Relaxed surfaces of Rh (Cm)

Miller indices refer to the conventional cell with roughly a = 13.9 Å, b = 2.7 Å, c = 43.5 Å, beta = 90.0°. A slab's termination, or an adsorbate's site, needn't be the most stable one. Unless it was free, the lattice is the bulk crystal's, which may come from another functional.

A (001) slab (Rh57), relaxed in r2SCAN with the first 45 atoms held:
57
Lattice="2.6821 0 0 1.341 6.9711 0 0 0 55.7891" pbc="T T F"
Rh 1.341 2.272 11.624
Rh 2.682 4.592 11.618
Rh 1.341 6.923 11.577
Rh 2.682 1.494 13.805
Rh 1.341 3.822 13.816
Rh 2.682 6.149 13.793
Rh 1.341 0.721 16.003
Rh 2.682 3.045 16.005
Rh 1.341 5.37 15.997
Rh 1.341 2.27 18.201
Rh 2.682 4.595 18.195
Rh 1.341 6.919 18.198
Rh 2.682 1.496 20.399
Rh 1.341 3.82 20.392
Rh 2.682 6.143 20.391
Rh 1.341 0.721 22.593
Rh 2.682 3.046 22.591
Rh 1.341 5.37 22.589
Rh 1.341 2.271 24.788
Rh 2.682 4.595 24.785
Rh 1.341 6.917 24.788
Rh 2.682 1.494 26.984
Rh 1.341 3.819 26.982
Rh 2.682 6.142 26.984
Rh 1.341 0.72 29.18
Rh 2.682 3.044 29.178
Rh 1.341 5.368 29.18
Rh 1.341 2.269 31.374
Rh 2.682 4.593 31.375
Rh 1.341 6.916 31.377
Rh 2.682 1.494 33.57
Rh 1.341 3.817 33.571
Rh 2.682 6.14 33.574
Rh 1.341 0.718 35.767
Rh 2.682 3.042 35.766
Rh 1.341 5.367 35.77
Rh 1.341 2.273 37.964
Rh 2.682 4.592 37.966
Rh 1.341 6.912 37.963
Rh 2.682 1.495 40.151
Rh 1.341 3.815 40.178
Rh 2.682 6.149 40.167
Rh 1.341 5.372 42.346
Rh 1.341 0.71 42.357
Rh 2.682 3.043 42.351
Rh 2.681 1.498 7.269
Rh 1.34 3.821 7.276
Rh 2.681 6.143 7.275
Rh 1.341 0.73 9.419
Rh 2.682 3.047 9.433
Rh 1.341 5.366 9.429
Rh 1.342 6.906 44.448
Rh 1.342 2.269 44.61
Rh 2.683 4.544 44.615
Rh 1.342 5.641 46.64
Rh 2.683 1.237 46.669
Rh 2.683 6.903 48.419

A (001) slab (Rh57), relaxed in r2SCAN with the first 45 atoms held:
57
Lattice="2.6821 0 0 1.341 6.9711 0 0 0 55.7618" pbc="T T F"
Rh 1.341 0.73 11.448
Rh 2.682 3.036 11.502
Rh 1.341 5.361 11.469
Rh 1.341 6.923 13.638
Rh 1.341 2.272 13.685
Rh 2.682 4.592 13.679
Rh 2.682 1.494 15.866
Rh 1.341 3.822 15.877
Rh 2.682 6.149 15.854
Rh 1.341 0.721 18.064
Rh 2.682 3.045 18.066
Rh 1.341 5.37 18.058
Rh 1.341 2.27 20.262
Rh 2.682 4.595 20.256
Rh 1.341 6.919 20.259
Rh 2.682 1.496 22.46
Rh 1.341 3.82 22.453
Rh 2.682 6.143 22.453
Rh 1.341 5.37 24.65
Rh 1.341 0.721 24.654
Rh 2.682 3.046 24.652
Rh 1.341 2.271 26.849
Rh 2.682 4.595 26.846
Rh 1.341 6.917 26.849
Rh 2.682 1.494 29.045
Rh 1.341 3.819 29.043
Rh 2.682 6.142 29.045
Rh 1.341 0.72 31.241
Rh 2.682 3.044 31.239
Rh 1.341 5.368 31.241
Rh 1.341 2.269 33.435
Rh 2.682 4.593 33.436
Rh 1.341 6.916 33.438
Rh 2.682 1.494 35.632
Rh 1.341 3.817 35.632
Rh 2.682 6.14 35.635
Rh 1.341 0.718 37.829
Rh 2.682 3.042 37.828
Rh 1.341 5.367 37.831
Rh 1.341 2.273 40.025
Rh 2.682 4.592 40.027
Rh 1.341 6.912 40.024
Rh 2.682 1.495 42.212
Rh 1.341 3.815 42.239
Rh 2.682 6.149 42.228
Rh 2.682 4.651 7.229
Rh 1.341 6.872 7.207
Rh 2.682 1.526 9.244
Rh 1.341 3.748 9.295
Rh 2.682 6.147 9.324
Rh 1.341 0.709 44.418
Rh 2.682 3.036 44.404
Rh 1.341 5.358 44.419
Rh 0 0 46.609
Rh 1.341 2.251 46.566
Rh 2.682 4.536 46.613
Rh 1.341 5.509 48.566
